Relaxed structures: Ba2Pd3As3

In Ba2Pd3As3, every As atom was replaced by P or Bi. Each began in the structure of Ba2Pd3As3, and the atoms and the lattice relaxed within its symmetry.

Ba2Pd3As3 (Immm), relaxed in PBEsol:
{"group": "Immm", "cell": {"a": 4.406, "b": 4.45, "c": 35.876}, "sites": [["As", "4i", 0, 0, 0.2851], ["As", "4i", 0, 0, 0.3579], ["As", "4j", 0, 0.5, 0.0388], ["Ba", "4i", 0, 0, 0.1764], ["Ba", "4j", 0, 0.5, 0.4284], ["Pd", "2a", 0, 0, 0], ["Pd", "2c", 0, 0, 0.5], ["Pd", "4j", 0, 0.5, 0.109], ["Pd", "4j", 0, 0.5, 0.2495]]}

Ba2Pd3As3 (Immm), relaxed in HSE06:
{"group": "Immm", "cell": {"a": 4.471, "b": 4.51, "c": 35.895}, "sites": [["As", "4i", 0, 0, 0.2853], ["As", "4i", 0, 0, 0.357], ["As", "4j", 0, 0.5, 0.038], ["Ba", "4i", 0, 0, 0.177], ["Ba", "4j", 0, 0.5, 0.4277], ["Pd", "2a", 0, 0, 0], ["Pd", "2c", 0, 0, 0.5], ["Pd", "4j", 0, 0.5, 0.1095], ["Pd", "4j", 0, 0.5, 0.2494]]}

Ba2Pd3P3 (Immm), relaxed in PBEsol:
{"group": "Immm", "cell": {"a": 4.251, "b": 4.383, "c": 34.334}, "sites": [["Ba", "4i", 0, 0, 0.1768], ["Ba", "4j", 0, 0.5, 0.4264], ["P", "4i", 0, 0, 0.2865], ["P", "4i", 0, 0, 0.3535], ["P", "4j", 0, 0.5, 0.0383], ["Pd", "2a", 0, 0, 0], ["Pd", "2c", 0, 0, 0.5], ["Pd", "4j", 0, 0.5, 0.1093], ["Pd", "4j", 0, 0.5, 0.2493]]}

Ba2Pd3Bi3 (Immm), unstable to distortion according to a learned potential, relaxed in PBEsol:
{"group": "Immm", "cell": {"a": 4.716, "b": 4.818, "c": 39.127}, "sites": [["Ba", "4i", 0, 0, 0.1761], ["Ba", "4j", 0, 0.5, 0.0677], ["Bi", "4i", 0, 0, 0.2837], ["Bi", "4i", 0, 0, 0.3626], ["Bi", "4j", 0, 0.5, 0.4603], ["Pd", "2a", 0, 0, 0], ["Pd", "2c", 0, 0, 0.5], ["Pd", "4j", 0, 0.5, 0.2515], ["Pd", "4j", 0, 0.5, 0.391]]}

Ba2Pd3Bi3 (Immm), unstable to distortion according to a learned potential, relaxed in HSE06:
{"group": "Immm", "cell": {"a": 4.791, "b": 4.876, "c": 39.244}, "sites": [["Ba", "4i", 0, 0, 0.1762], ["Ba", "4j", 0, 0.5, 0.0683], ["Bi", "4i", 0, 0, 0.2834], ["Bi", "4i", 0, 0, 0.362], ["Bi", "4j", 0, 0.5, 0.4607], ["Pd", "2a", 0, 0, 0], ["Pd", "2c", 0, 0, 0.5], ["Pd", "4j", 0, 0.5, 0.2513], ["Pd", "4j", 0, 0.5, 0.3906]]}

Ba2Pd3P3 (Immm), held on the lattice of Ba2Pd3As3, relaxed in r2SCAN:
{"group": "Immm", "cell": {"a": 4.461, "b": 4.517, "c": 36.209}, "sites": [["Ba", "4i", 0, 0, 0.1778], ["Ba", "4j", 0, 0.5, 0.427], ["P", "4i", 0, 0, 0.2863], ["P", "4i", 0, 0, 0.3522], ["P", "4j", 0, 0.5, 0.0372], ["Pd", "2a", 0, 0, 0], ["Pd", "2c", 0, 0, 0.5], ["Pd", "4j", 0, 0.5, 0.1089], ["Pd", "4j", 0, 0.5, 0.2492]]}

Ba2Pd3P3 (Immm), held on the lattice of Ba2Pd3As3, relaxed in PBEsol:
{"group": "Immm", "cell": {"a": 4.406, "b": 4.45, "c": 35.877}, "sites": [["Ba", "4i", 0, 0, 0.1772], ["Ba", "4j", 0, 0.5, 0.4272], ["P", "4i", 0, 0, 0.2856], ["P", "4i", 0, 0, 0.3535], ["P", "4j", 0, 0.5, 0.0372], ["Pd", "2a", 0, 0, 0], ["Pd", "2c", 0, 0, 0.5], ["Pd", "4j", 0, 0.5, 0.109], ["Pd", "4j", 0, 0.5, 0.2492]]}
